Relaxed structures from a DFT study of interstitial H in amorphous In-Zn oxide (In:Zn = 1:2)

They can include metastable forms and reference structures, such as a clean host or a free molecule. Learned potentials proposed many of the starting structures, and made any amorphous part.

A periodic cell (HIn24O84Zn48, charge +1), relaxed in r2SCAN:
157
Lattice="12.459 0 0 0 12.459 0 0 0 12.459" pbc="T T T"
O 5.793 1.421 0.025
Zn 1.699 4.04 0.141
Zn 3.477 6.784 0.097
In 5.363 3.563 0.221
In 12.315 6.805 0.166
O 8.088 12.073 0.181
Zn 1.623 10.826 0.306
Zn 11.999 1.939 0.383
Zn 8.316 2.174 0.397
O 10.19 3.034 0.641
Zn 2.908 1.593 0.708
Zn 4.801 9.455 0.742
O 8.241 6.879 0.825
Zn 8.183 9.02 0.842
O 7.34 3.86 0.975
In 9.24 4.963 1.014
Zn 11.51 9.444 1.086
In 9.977 12.199 1.099
O 5.245 11.293 1.209
O 12.42 11.11 1.274
O 1.332 2.539 1.373
O 11.245 5.546 1.366
O 2.913 9.832 1.426
Zn 6.709 0.171 1.516
In 6.161 6.738 1.513
O 9.655 10.076 1.527
O 6.417 8.799 1.748
O 0.272 8.047 1.882
O 11.455 0.986 2.025
O 3.907 7.016 1.983
O 8.674 1.293 2.186
Zn 2.213 8.251 2.325
O 4.938 3.745 2.396
O 3.532 1.052 2.518
In 3.706 11.434 2.682
In 10.319 2.642 2.781
Zn 3.683 5.211 2.841
Zn 6.914 4.087 2.939
O 1.712 5.013 3.014
Zn 12.145 5.242 3.005
O 9.054 4.477 3.127
In 0.09 11.982 3.15
In 1.472 2.852 3.393
O 6.821 6.058 3.356
Zn 9.266 10.062 3.409
O 6.387 0.485 3.487
Zn 6.305 9.256 3.596
Zn 11.628 8.183 3.671
O 11.934 3.474 3.84
Zn 8.705 6.471 3.811
O 10.043 11.83 3.814
In 4.891 2.079 3.87
O 2.029 11.378 3.997
O 9.595 8.18 4.077
O 12.048 10.035 4.166
O 4.726 10.373 4.159
In 8.397 0.619 4.264
O 2.143 8.179 4.293
O 0.666 1.113 4.489
O 12.105 6.513 4.52
Zn 1.792 6.23 4.597
O 7.652 10.282 4.553
O 3.895 5.646 4.734
O 3.003 2.752 4.807
O 9.675 2.21 4.904
O 6.639 3.357 4.881
Zn 3.888 8.666 4.869
Zn 5.72 6.155 4.991
Zn 1.334 9.857 5.037
Zn 8.611 3.83 5.08
O 5.74 8.097 5.078
Zn 2.487 0.521 5.173
Zn 10.997 11.155 5.374
In 5.994 11.632 5.385
O 4.579 0.758 5.571
O 8.939 5.679 5.634
In 11.696 2.058 5.757
Zn 8.669 9.027 5.755
Zn 3.394 4.288 5.995
O 7.706 0.2 6.218
In 10.989 5.943 6.19
O 1.806 5.598 6.507
O 11.468 0.05 6.669
O 11.445 3.962 6.687
O 10.07 10.037 6.669
Zn 6.15 3.885 6.788
O 6.056 5.874 6.931
O 3.559 8.55 6.887
O 1.084 9.64 6.96
O 2.557 12.257 7.047
In 5.674 8.47 7.157
O 5.377 10.655 7.198
Zn 0.932 4.112 7.328
In 1.71 7.572 7.33
O 7.812 8.231 7.274
O 0.795 2.178 7.375
O 4.374 3.408 7.461
O 11.958 7.383 7.453
Zn 3.156 10.44 7.46
Zn 0.726 0.132 7.601
In 4.12 1.276 7.565
Zn 7.69 1.556 7.637
In 8.011 6.144 7.602
Zn 11.688 9.367 7.581
O 7.88 3.601 7.926
In 9.743 11.675 7.984
Zn 10.037 3.553 8.062
O 9.907 5.551 8.162
O 9.406 1.168 8.441
H 4.56 5.745 8.464
O 6.037 1.029 8.606
Zn 6.302 11.54 8.654
Zn 11.112 6.708 9.121
Zn 8.022 8.998 9.14
O 1.759 4.209 9.208
O 5.882 8.58 9.231
O 11.225 10.6 9.16
O 8.104 10.95 9.175
O 3.235 1.623 9.425
O 4.22 5.745 9.379
O 1.774 7.579 9.387
O 9.775 8.095 9.549
O 3.064 10.57 9.476
O 0.744 0.329 9.58
In 0.627 2.417 9.573
O 10.991 2.976 9.612
In 3.807 3.628 9.739
O 7.428 6.192 9.783
In 7.782 4.112 10.12
Zn 1.739 9.298 10.057
Zn 2.603 12.39 10.129
Zn 1.443 5.861 10.151
Zn 4.679 9.771 10.221
Zn 9.902 1.447 10.317
Zn 6.315 1.512 10.52
O 5.798 3.495 10.499
In 5.584 6.916 10.482
Zn 11.045 9.265 10.528
O 5.712 11.385 10.623
O 11.979 5.978 10.657
Zn 12.046 11.712 10.661
O 8.182 2.183 10.9
Zn 11.118 4.21 11.139
In 8.943 7.154 11.241
Zn 7.609 10.971 11.174
O 9.335 5.055 11.309
O 0.529 10.055 11.277
O 7.781 8.985 11.382
O 0.305 3.151 11.528
O 4.371 8.357 11.63
O 10.903 0.433 11.671
O 3.397 3.261 11.967
O 10.81 8.233 12.122
Zn 4.718 12.261 12.063
O 2.75 12.368 12.109
O 1.802 5.971 12.172
O 5.287 5.805 12.304

A periodic cell (HIn24O84Zn48, charge +1), relaxed in HSE06:
157
Lattice="12.459 0 0 0 12.459 0 0 0 12.459" pbc="T T T"
O 5.786 1.426 0.017
Zn 1.692 4.022 0.122
Zn 3.481 6.768 0.09
In 5.362 3.563 0.215
In 12.304 6.803 0.177
O 8.08 12.068 0.182
Zn 1.647 10.828 0.308
Zn 11.99 1.924 0.387
Zn 8.301 2.199 0.401
O 10.184 3.041 0.646
Zn 2.914 1.586 0.714
O 8.247 6.874 0.831
Zn 4.802 9.429 0.754
Zn 8.195 9.01 0.854
O 7.327 3.877 0.975
In 9.236 4.964 1.018
Zn 11.524 9.464 1.087
In 9.952 12.211 1.097
O 5.242 11.274 1.211
O 0.001 11.113 1.289
O 1.333 2.525 1.376
O 11.241 5.54 1.36
O 2.922 9.822 1.436
Zn 6.695 0.162 1.511
In 6.168 6.732 1.504
O 9.661 10.096 1.53
O 6.422 8.781 1.759
O 0.263 8.045 1.884
O 11.433 0.969 2.026
O 3.908 7.002 1.969
O 8.672 1.304 2.181
Zn 2.206 8.244 2.327
O 4.929 3.727 2.387
O 3.552 1.022 2.509
In 3.711 11.418 2.684
In 10.315 2.638 2.773
Zn 3.681 5.204 2.844
Zn 6.898 4.092 2.938
O 1.706 5.005 3.027
Zn 12.138 5.247 3.009
O 9.056 4.481 3.115
In 0.096 11.988 3.146
O 6.812 6.064 3.347
In 1.45 2.857 3.386
Zn 9.26 10.081 3.413
O 6.391 0.493 3.478
Zn 6.297 9.249 3.609
Zn 11.617 8.195 3.68
In 4.884 2.063 3.849
O 11.923 3.467 3.821
Zn 8.698 6.477 3.811
O 10.01 11.846 3.831
O 2.029 11.39 3.989
O 9.587 8.194 4.075
O 12.033 10.064 4.169
O 4.725 10.377 4.166
In 8.388 0.65 4.257
O 2.146 8.18 4.294
O 0.647 1.119 4.482
O 12.091 6.519 4.522
Zn 1.794 6.228 4.601
O 7.64 10.275 4.559
O 3.898 5.634 4.731
O 2.993 2.736 4.774
O 9.681 2.22 4.895
O 6.648 3.351 4.867
Zn 3.885 8.671 4.887
Zn 5.717 6.158 4.998
Zn 1.323 9.86 5.017
Zn 8.614 3.844 5.055
O 5.732 8.095 5.098
Zn 2.489 0.533 5.161
Zn 10.977 11.193 5.379
In 5.997 11.643 5.373
O 4.587 0.763 5.559
O 8.952 5.689 5.629
In 11.689 2.065 5.755
Zn 8.671 9.045 5.763
Zn 3.404 4.265 5.974
O 7.682 0.229 6.181
In 10.988 5.952 6.187
O 1.816 5.608 6.513
O 11.477 0.069 6.677
O 11.44 3.976 6.676
O 10.084 10.044 6.677
Zn 6.171 3.864 6.786
O 6.082 5.836 6.921
O 3.566 8.563 6.9
O 1.098 9.621 6.944
O 2.566 12.279 7.041
In 5.678 8.52 7.155
O 5.396 10.675 7.191
Zn 0.927 4.134 7.337
In 1.726 7.571 7.337
O 7.804 8.232 7.274
O 0.765 2.206 7.386
O 4.383 3.39 7.441
O 11.968 7.37 7.452
Zn 3.132 10.452 7.469
Zn 0.74 0.174 7.602
In 4.162 1.266 7.554
Zn 7.731 1.529 7.643
In 8.005 6.156 7.591
Zn 11.705 9.354 7.564
O 7.904 3.583 7.944
In 9.783 11.634 8.03
Zn 10.031 3.598 8.06
O 9.894 5.582 8.142
O 9.413 1.098 8.475
H 4.572 5.715 8.462
O 6.066 1.024 8.598
Zn 6.33 11.542 8.658
Zn 11.105 6.71 9.12
O 1.751 4.193 9.227
O 5.873 8.562 9.222
Zn 8.017 8.975 9.153
O 11.261 10.579 9.169
O 8.12 10.921 9.179
O 3.325 1.599 9.419
O 4.228 5.718 9.37
O 1.761 7.574 9.384
O 3.06 10.569 9.478
O 0.751 0.371 9.589
In 0.564 2.441 9.569
O 10.954 2.994 9.615
O 9.776 8.088 9.576
In 3.8 3.609 9.735
O 7.422 6.194 9.779
In 7.768 4.122 10.119
Zn 1.744 9.294 10.061
Zn 2.609 12.408 10.125
Zn 1.428 5.86 10.164
Zn 4.679 9.761 10.215
Zn 9.881 1.451 10.333
Zn 6.309 1.532 10.51
O 5.792 3.509 10.499
In 5.575 6.902 10.467
Zn 11.052 9.254 10.543
O 5.714 11.369 10.617
O 11.966 5.981 10.667
Zn 12.071 11.72 10.66
O 8.172 2.208 10.904
Zn 11.098 4.217 11.158
Zn 7.602 10.955 11.178
O 9.31 5.062 11.317
In 8.94 7.15 11.253
O 0.539 10.058 11.284
O 7.79 8.972 11.397
O 0.283 3.142 11.528
O 4.376 8.344 11.621
O 10.897 0.419 11.673
O 3.402 3.267 11.964
O 10.817 8.232 12.138
Zn 4.735 12.247 12.066
O 2.767 12.368 12.101
O 1.787 5.971 12.182
O 5.302 5.81 12.298

A periodic cell (HIn24O84Zn48, charge +1), relaxed in r2SCAN:
157
Lattice="12.459 0 0 0 12.459 0 0 0 12.459" pbc="T T T"
Zn 1.671 4.032 0.136
In 12.286 6.786 0.131
O 8.126 12.231 0.128
In 5.352 3.579 0.213
Zn 8.269 1.975 0.337
Zn 1.645 10.827 0.343
Zn 12.015 1.948 0.417
O 10.11 2.881 0.6
Zn 2.926 1.607 0.719
O 8.271 6.817 0.79
Zn 8.235 8.959 0.841
Zn 4.814 9.432 0.771
O 7.37 3.7 0.891
In 9.23 4.847 0.923
Zn 11.535 9.444 1.034
In 10.011 12.186 1.128
O 11.238 5.439 1.274
O 12.427 11.103 1.306
O 5.294 11.283 1.253
O 1.312 2.52 1.375
In 6.164 6.76 1.505
O 2.938 9.844 1.458
O 9.658 10.091 1.516
Zn 6.731 0.15 1.59
O 6.468 8.802 1.765
O 3.894 6.992 1.908
O 0.258 8.033 1.854
O 11.459 0.978 2.055
O 8.654 1.194 2.256
Zn 2.227 8.2 2.259
O 4.969 3.743 2.399
O 3.55 1.061 2.529
In 3.716 11.444 2.705
In 10.267 2.599 2.778
Zn 3.685 5.212 2.813
Zn 6.932 4.063 2.879
Zn 12.138 5.208 2.932
O 1.711 4.985 3.001
O 9.021 4.428 3.074
In 0.082 11.97 3.18
O 6.838 6.035 3.32
In 1.457 2.841 3.397
Zn 9.317 10.058 3.413
O 6.379 0.479 3.558
Zn 11.649 8.194 3.638
Zn 6.328 9.295 3.604
O 11.901 3.454 3.805
Zn 8.71 6.463 3.761
In 4.891 2.101 3.9
O 10.095 11.813 3.856
O 2.038 11.397 4.013
O 9.593 8.177 4.063
O 2.147 8.176 4.248
O 12.055 10.027 4.201
O 4.732 10.38 4.178
In 8.415 0.55 4.317
O 12.094 6.494 4.43
O 0.651 1.103 4.513
Zn 1.775 6.233 4.548
O 7.678 10.339 4.543
O 3.906 5.658 4.706
O 2.991 2.765 4.82
Zn 3.892 8.646 4.837
O 9.647 2.197 4.931
O 6.615 3.364 4.893
Zn 5.738 6.153 4.948
Zn 1.363 9.849 5.02
Zn 8.578 3.822 5.06
O 5.749 8.099 5.052
Zn 2.48 0.536 5.194
Zn 11.033 11.161 5.431
In 5.97 11.646 5.421
O 4.575 0.785 5.611
O 8.944 5.674 5.587
In 11.684 2.077 5.745
Zn 8.664 9.056 5.742
Zn 3.369 4.337 5.994
In 10.986 5.968 6.111
O 7.744 0.157 6.293
O 1.775 5.624 6.456
O 11.434 3.993 6.641
O 11.376 0.094 6.744
O 10.063 10.039 6.684
Zn 6.122 3.935 6.778
O 6.116 5.9 6.88
O 3.539 8.555 6.861
O 1.085 9.69 6.945
In 5.647 8.436 7.144
O 2.54 12.282 7.073
O 5.355 10.638 7.203
O 0.804 2.182 7.328
Zn 0.885 4.147 7.311
O 11.923 7.417 7.347
In 1.684 7.593 7.286
O 7.791 8.278 7.258
O 4.351 3.475 7.483
Zn 3.162 10.456 7.46
Zn 0.69 0.142 7.589
In 4.047 1.349 7.575
Zn 7.653 1.565 7.612
In 8.042 6.212 7.559
Zn 11.699 9.389 7.581
O 7.91 3.552 7.9
Zn 10.038 3.651 8.025
In 9.665 11.632 8.019
O 9.913 5.6 8.135
O 5.963 1.029 8.591
O 9.21 1.035 8.745
Zn 6.251 11.531 8.671
O 1.679 4.26 9.134
Zn 11.182 6.753 9.067
O 5.843 8.531 9.224
Zn 7.954 8.965 9.173
O 11.203 10.582 9.186
O 8.037 10.903 9.183
O 1.506 7.686 9.321
O 3.163 1.721 9.457
In 0.771 2.412 9.545
O 11.058 2.966 9.484
O 9.734 8.046 9.521
O 3.099 10.599 9.482
O 0.745 0.313 9.574
In 3.756 3.782 9.717
O 7.373 6.196 9.744
H 8.363 1.535 9.933
In 7.738 4.131 10.048
Zn 1.747 9.359 10.036
O 3.711 5.833 10.064
Zn 2.622 12.412 10.143
Zn 1.635 5.956 10.169
Zn 10.314 1.426 10.326
Zn 4.689 9.741 10.266
O 5.765 3.539 10.443
In 5.463 6.82 10.395
Zn 6.035 1.539 10.483
Zn 10.956 9.241 10.515
O 12.027 5.998 10.597
O 5.706 11.379 10.648
O 8.103 2.116 10.728
Zn 12.122 11.635 10.676
Zn 11.196 4.26 10.986
O 9.337 4.98 11.212
In 8.907 7.107 11.208
Zn 7.617 11.005 11.194
O 0.563 10.028 11.338
O 7.848 9.03 11.391
O 0.285 3.117 11.493
O 11.008 0.37 11.719
O 4.414 8.351 11.663
O 3.384 3.236 12.013
O 10.781 8.223 12.111
Zn 4.721 12.222 12.115
O 2.761 12.367 12.121
O 5.401 5.767 12.333
O 1.747 5.957 12.256
O 5.767 1.423 12.443
Zn 3.52 6.657 12.435

A periodic cell (HIn24O84Zn48, charge +1), relaxed in HSE06:
157
Lattice="12.459 0 0 0 12.459 0 0 0 12.459" pbc="T T T"
Zn 1.68 4.022 0.114
In 12.294 6.802 0.136
O 8.105 12.178 0.133
In 5.359 3.567 0.18
Zn 1.652 10.831 0.328
Zn 11.999 1.953 0.414
Zn 8.296 2.136 0.516
Zn 2.934 1.599 0.701
O 10.155 2.99 0.686
O 8.274 6.846 0.789
Zn 8.239 8.967 0.835
Zn 4.804 9.385 0.772
O 7.33 3.802 0.962
In 9.233 4.921 0.984
Zn 11.541 9.46 1.043
In 10.004 12.2 1.076
O 11.23 5.519 1.31
O 12.444 11.119 1.294
O 5.302 11.241 1.251
O 1.331 2.514 1.373
O 2.939 9.835 1.447
In 6.178 6.739 1.478
O 9.662 10.115 1.508
Zn 6.769 0.059 1.578
O 6.464 8.774 1.756
O 3.907 6.985 1.891
O 0.264 8.044 1.853
O 11.443 0.972 2.037
O 8.693 1.218 2.238
Zn 2.229 8.197 2.261
O 4.939 3.716 2.375
O 3.586 1.015 2.489
In 3.719 11.416 2.693
In 10.311 2.619 2.803
Zn 3.687 5.211 2.805
Zn 6.889 4.091 2.921
Zn 12.148 5.228 2.949
O 1.714 4.989 3.011
O 9.039 4.453 3.098
In 0.083 11.98 3.158
O 6.83 6.059 3.314
In 1.454 2.854 3.383
Zn 9.312 10.076 3.404
O 6.415 0.479 3.501
Zn 11.64 8.187 3.639
Zn 6.322 9.258 3.599
In 4.892 2.067 3.84
O 11.925 3.468 3.817
Zn 8.709 6.47 3.786
O 10.074 11.829 3.861
O 2.033 11.401 3.988
O 9.597 8.188 4.055
O 2.16 8.172 4.246
O 12.049 10.042 4.167
O 4.737 10.368 4.162
In 8.424 0.589 4.3
O 0.646 1.116 4.487
O 12.096 6.5 4.462
O 7.669 10.3 4.53
Zn 1.783 6.23 4.563
O 3.914 5.648 4.694
O 2.997 2.739 4.779
O 9.674 2.21 4.918
O 6.625 3.36 4.882
Zn 3.897 8.644 4.856
Zn 8.587 3.834 5.043
Zn 5.739 6.152 4.963
Zn 1.35 9.843 4.985
O 5.748 8.093 5.073
Zn 2.484 0.535 5.154
Zn 11.031 11.165 5.409
In 5.997 11.632 5.378
O 4.584 0.756 5.53
O 8.961 5.681 5.603
Zn 8.674 9.057 5.744
In 11.692 2.059 5.757
Zn 3.392 4.308 5.952
In 10.994 5.952 6.13
O 7.706 0.182 6.213
O 1.805 5.619 6.476
O 11.469 0.068 6.703
O 11.437 3.979 6.654
O 10.09 10.033 6.677
Zn 6.149 3.907 6.799
O 6.142 5.861 6.875
O 3.555 8.551 6.873
O 1.11 9.664 6.916
In 5.663 8.469 7.139
O 2.584 12.316 7.061
O 5.379 10.644 7.175
Zn 0.905 4.149 7.311
In 1.708 7.588 7.297
O 7.799 8.267 7.261
O 0.767 2.199 7.373
O 11.946 7.39 7.356
In 4.138 1.311 7.498
O 4.341 3.434 7.455
Zn 3.168 10.461 7.455
Zn 0.742 0.173 7.598
Zn 7.733 1.514 7.646
In 8.04 6.207 7.57
Zn 11.728 9.362 7.553
O 7.909 3.547 7.949
Zn 10.019 3.644 8.024
In 9.754 11.601 8.029
O 9.91 5.605 8.126
O 6.032 0.995 8.502
O 9.37 1.041 8.55
Zn 6.311 11.515 8.642
Zn 11.178 6.737 9.074
O 1.666 4.181 9.173
O 5.845 8.514 9.206
Zn 7.977 8.963 9.169
O 11.268 10.577 9.173
O 8.093 10.907 9.176
O 1.505 7.675 9.321
O 3.577 1.6 9.532
O 9.757 8.05 9.544
O 3.084 10.585 9.464
O 0.81 0.402 9.591
In 0.524 2.463 9.555
O 10.934 3.009 9.572
In 3.727 3.789 9.676
O 7.366 6.183 9.745
O 3.711 5.824 10.002
Zn 1.725 9.36 10.022
In 7.72 4.113 10.063
Zn 2.647 12.417 10.14
Zn 1.622 5.941 10.175
Zn 4.68 9.723 10.236
Zn 10.037 1.421 10.311
Zn 5.473 1.533 10.316
O 5.764 3.538 10.402
In 5.453 6.805 10.367
Zn 11.002 9.243 10.518
O 12.016 5.99 10.619
O 5.693 11.356 10.607
Zn 12.128 11.707 10.649
H 7.688 1.486 10.802
O 8.301 2.208 10.966
Zn 11.128 4.284 11.077
In 8.899 7.111 11.203
Zn 7.589 10.977 11.18
O 9.275 4.999 11.261
O 0.556 10.078 11.309
O 7.847 9.011 11.382
O 0.247 3.147 11.52
O 4.412 8.335 11.636
O 10.959 0.407 11.671
O 3.39 3.245 11.978
O 10.803 8.234 12.115
Zn 4.756 12.18 12.13
O 2.79 12.354 12.113
O 5.733 1.436 12.291
O 5.4 5.762 12.308
O 1.747 5.962 12.25
Zn 3.526 6.655 12.427

A periodic cell (HIn24O84Zn48, charge -1), relaxed in r2SCAN:
157
Lattice="12.459 0 0 0 12.459 0 0 0 12.459" pbc="T T T"
O 5.802 1.405 0.035
Zn 1.678 4.032 0.149
Zn 3.524 6.706 0.067
In 12.35 6.805 0.068
In 5.36 3.56 0.207
Zn 1.636 10.799 0.319
O 8.186 12.318 0.336
Zn 11.926 2.027 0.374
Zn 8.288 2.066 0.42
Zn 2.897 1.583 0.719
O 10.113 2.925 0.693
O 7.383 3.926 0.767
O 8.297 6.843 0.828
Zn 4.814 9.39 0.777
In 10.237 11.959 0.751
In 9.329 4.915 0.944
Zn 8.204 8.929 0.893
Zn 11.485 9.338 1.088
O 11.364 5.425 1.22
O 12.341 11.075 1.242
O 5.28 11.245 1.227
O 1.248 2.463 1.362
In 6.224 6.635 1.537
O 2.912 9.821 1.456
Zn 6.673 0.186 1.596
O 9.643 10.003 1.595
O 6.423 8.712 1.785
O 0.267 8.01 1.875
O 11.265 0.902 2.004
O 3.896 6.981 1.986
Zn 2.222 8.183 2.292
O 5.031 3.693 2.411
O 3.531 1.045 2.529
O 8.201 1.959 2.549
In 3.727 11.424 2.694
In 10.259 2.613 2.824
Zn 7.121 3.824 2.805
Zn 3.736 5.166 2.838
Zn 12.132 5.217 2.939
O 1.739 4.967 2.983
O 9.185 4.587 3.101
In 0.039 12.003 3.117
O 6.863 5.89 3.345
In 1.468 2.832 3.375
Zn 9.153 10.157 3.431
O 6.294 0.362 3.531
Zn 6.268 9.199 3.617
Zn 11.584 8.209 3.657
O 11.929 3.45 3.795
Zn 8.723 6.466 3.77
In 4.899 2.075 3.9
O 1.997 11.397 3.941
O 9.856 11.923 3.879
O 9.568 8.196 4.069
O 11.984 10.09 4.131
O 4.681 10.32 4.185
In 8.276 0.78 4.347
O 2.102 8.158 4.279
O 12.077 6.504 4.44
O 0.639 1.106 4.461
Zn 1.77 6.197 4.544
O 7.58 10.213 4.615
O 3.913 5.616 4.727
O 2.992 2.743 4.809
Zn 3.865 8.585 4.852
O 9.681 2.275 5.004
O 6.669 3.28 4.974
Zn 5.772 6.057 4.957
Zn 1.306 9.875 4.965
Zn 8.595 3.892 5.067
O 5.709 8.008 5.058
Zn 2.473 0.519 5.16
Zn 10.901 11.214 5.338
In 5.968 11.578 5.417
O 4.569 0.744 5.588
O 8.933 5.717 5.643
In 11.695 2.074 5.766
Zn 8.674 8.985 5.764
Zn 3.379 4.299 6.014
In 10.984 5.986 6.151
O 7.638 0.213 6.261
O 1.779 5.612 6.454
O 11.466 0.053 6.649
O 10.057 10.043 6.641
O 11.454 4.014 6.654
Zn 6.16 3.892 6.835
O 6.111 5.876 6.912
O 3.562 8.538 6.864
O 1.115 9.688 6.884
O 2.572 12.252 7.033
In 5.657 8.37 7.148
O 5.388 10.603 7.234
O 0.793 2.171 7.317
Zn 0.894 4.138 7.331
O 11.943 7.457 7.35
In 1.693 7.598 7.255
O 7.794 8.233 7.294
O 4.37 3.42 7.471
Zn 11.728 9.431 7.54
Zn 3.199 10.436 7.461
Zn 0.731 0.12 7.555
In 4.109 1.288 7.574
In 8.034 6.151 7.643
Zn 7.687 1.568 7.682
O 7.916 3.624 7.983
Zn 10.03 3.646 8.021
In 9.748 11.653 7.99
O 9.956 5.641 8.167
O 9.404 1.138 8.435
O 6.018 1.009 8.62
Zn 6.312 11.522 8.685
O 1.696 4.189 9.14
Zn 11.168 6.878 9.092
O 11.278 10.596 9.085
O 5.857 8.507 9.237
Zn 7.923 9.003 9.178
O 8.115 10.951 9.209
O 1.679 7.689 9.288
O 3.246 1.655 9.447
O 0.81 0.323 9.523
O 11.025 3.008 9.514
O 3.148 10.592 9.48
In 0.654 2.4 9.556
O 9.711 8.14 9.556
In 3.783 3.691 9.714
O 7.382 6.164 9.828
O 3.764 5.75 9.94
Zn 1.731 9.365 10.019
Zn 1.726 5.939 10.118
Zn 2.644 12.398 10.145
In 7.793 4.1 10.202
Zn 9.94 1.517 10.27
Zn 4.736 9.75 10.277
In 5.443 6.791 10.407
Zn 6.297 1.516 10.52
O 5.785 3.491 10.475
O 12.135 6.066 10.516
Zn 10.641 9.511 10.638
Zn 12.1 11.688 10.574
O 5.808 11.366 10.687
O 8.188 2.149 10.873
Zn 11.256 4.359 10.91
O 9.439 5.066 11.242
In 8.913 7.148 11.232
O 0.603 10.12 11.287
Zn 7.739 11.038 11.276
O 7.787 9.033 11.444
O 0.295 3.209 11.492
H 10.004 10.776 11.521
O 11.094 0.594 11.551
O 4.389 8.345 11.653
O 3.381 3.206 12.052
O 10.802 8.168 12.105
Zn 4.744 12.228 12.085
O 2.783 12.348 12.128
O 1.804 5.961 12.231
O 5.329 5.775 12.352

A periodic cell (HIn24O84Zn48, charge -1), relaxed in HSE06:
157
Lattice="12.459 0 0 0 12.459 0 0 0 12.459" pbc="T T T"
O 5.805 1.408 0.027
Zn 1.677 4.015 0.128
Zn 3.53 6.685 0.053
In 12.338 6.791 0.078
In 5.363 3.559 0.204
Zn 1.648 10.816 0.323
O 8.192 12.314 0.335
Zn 11.919 2.018 0.382
Zn 8.278 2.076 0.422
Zn 2.904 1.581 0.727
O 10.108 2.929 0.703
O 7.37 3.928 0.789
O 8.298 6.833 0.824
Zn 4.812 9.366 0.787
In 10.233 11.961 0.751
Zn 8.216 8.916 0.9
In 9.315 4.907 0.951
Zn 11.501 9.356 1.057
O 11.342 5.432 1.226
O 12.352 11.092 1.247
O 5.283 11.228 1.231
O 1.251 2.455 1.368
In 6.232 6.629 1.526
O 2.916 9.821 1.461
Zn 6.67 0.174 1.593
O 9.65 10.012 1.591
O 6.426 8.694 1.793
O 0.258 8.014 1.866
O 11.246 0.891 2.011
O 3.887 6.969 1.969
Zn 2.215 8.181 2.287
O 5.017 3.677 2.407
O 3.552 1.015 2.519
O 8.211 1.954 2.555
In 3.73 11.409 2.693
In 10.249 2.607 2.821
Zn 7.103 3.826 2.818
Zn 3.728 5.163 2.84
Zn 12.119 5.221 2.946
O 1.726 4.963 3.002
O 9.179 4.589 3.097
In 0.039 12.007 3.115
O 6.856 5.908 3.337
In 1.44 2.84 3.373
Zn 9.162 10.168 3.43
O 6.3 0.372 3.526
Zn 6.263 9.198 3.625
Zn 11.574 8.22 3.654
O 11.911 3.446 3.781
Zn 8.719 6.468 3.774
In 4.889 2.059 3.878
O 1.994 11.411 3.931
O 9.838 11.931 3.898
O 9.562 8.208 4.069
O 11.976 10.114 4.134
O 4.68 10.327 4.188
In 8.274 0.793 4.345
O 2.107 8.163 4.273
O 12.064 6.513 4.443
O 0.617 1.111 4.454
Zn 1.767 6.202 4.551
O 7.574 10.217 4.609
O 3.915 5.609 4.723
O 2.979 2.729 4.778
Zn 3.862 8.593 4.868
Zn 1.299 9.879 4.948
O 9.689 2.276 5.006
O 6.678 3.288 4.952
Zn 5.768 6.069 4.958
Zn 2.473 0.533 5.147
Zn 8.604 3.9 5.052
O 5.703 8.016 5.076
Zn 10.892 11.242 5.35
In 5.97 11.592 5.404
O 4.575 0.754 5.579
O 8.952 5.725 5.642
In 11.687 2.075 5.769
Zn 8.671 9.011 5.768
Zn 3.388 4.281 5.992
O 7.614 0.236 6.232
In 10.988 5.994 6.151
O 1.788 5.623 6.462
O 11.452 4.029 6.646
O 11.476 0.064 6.663
O 10.068 10.05 6.651
Zn 6.176 3.884 6.827
O 6.138 5.852 6.898
O 3.566 8.548 6.875
O 1.125 9.668 6.87
O 2.58 12.274 7.026
In 5.66 8.42 7.144
O 5.402 10.621 7.225
O 0.763 2.193 7.324
Zn 0.891 4.156 7.338
In 1.706 7.599 7.266
O 7.785 8.239 7.29
O 11.953 7.441 7.355
O 4.377 3.408 7.453
Zn 11.742 9.418 7.525
Zn 3.184 10.449 7.468
Zn 0.745 0.158 7.562
In 4.146 1.283 7.565
In 8.031 6.17 7.63
Zn 7.723 1.544 7.684
O 7.93 3.603 7.989
Zn 10.029 3.679 8.017
In 9.784 11.616 8.034
O 9.939 5.659 8.155
O 9.411 1.076 8.466
O 6.042 1.006 8.614
Zn 6.334 11.526 8.686
Zn 11.163 6.869 9.094
O 11.309 10.571 9.095
O 1.693 4.167 9.153
O 5.846 8.488 9.227
Zn 7.916 8.983 9.19
O 8.126 10.926 9.21
O 1.679 7.682 9.29
O 3.324 1.638 9.439
O 0.813 0.361 9.535
O 10.995 3.02 9.517
O 3.141 10.59 9.48
In 0.599 2.42 9.554
O 9.703 8.122 9.571
In 3.782 3.676 9.707
O 7.372 6.163 9.821
O 3.767 5.726 9.954
Zn 1.733 9.359 10.027
Zn 1.72 5.932 10.126
Zn 2.649 12.415 10.142
In 7.781 4.108 10.185
Zn 9.922 1.522 10.285
Zn 4.733 9.739 10.27
In 5.436 6.778 10.396
Zn 6.293 1.538 10.511
O 5.781 3.505 10.476
O 12.122 6.058 10.526
Zn 10.639 9.492 10.64
Zn 12.116 11.692 10.58
O 5.806 11.35 10.682
O 8.179 2.175 10.875
Zn 11.232 4.361 10.928
In 8.911 7.138 11.238
O 9.409 5.065 11.251
O 0.616 10.126 11.297
Zn 7.732 11.026 11.276
O 0.275 3.203 11.493
O 7.805 9.023 11.451
H 10.028 10.781 11.527
O 11.088 0.589 11.556
O 4.396 8.334 11.646
O 3.39 3.206 12.06
O 10.81 8.154 12.104
Zn 4.762 12.217 12.093
O 2.801 12.353 12.123
O 1.791 5.959 12.236
O 5.345 5.775 12.349
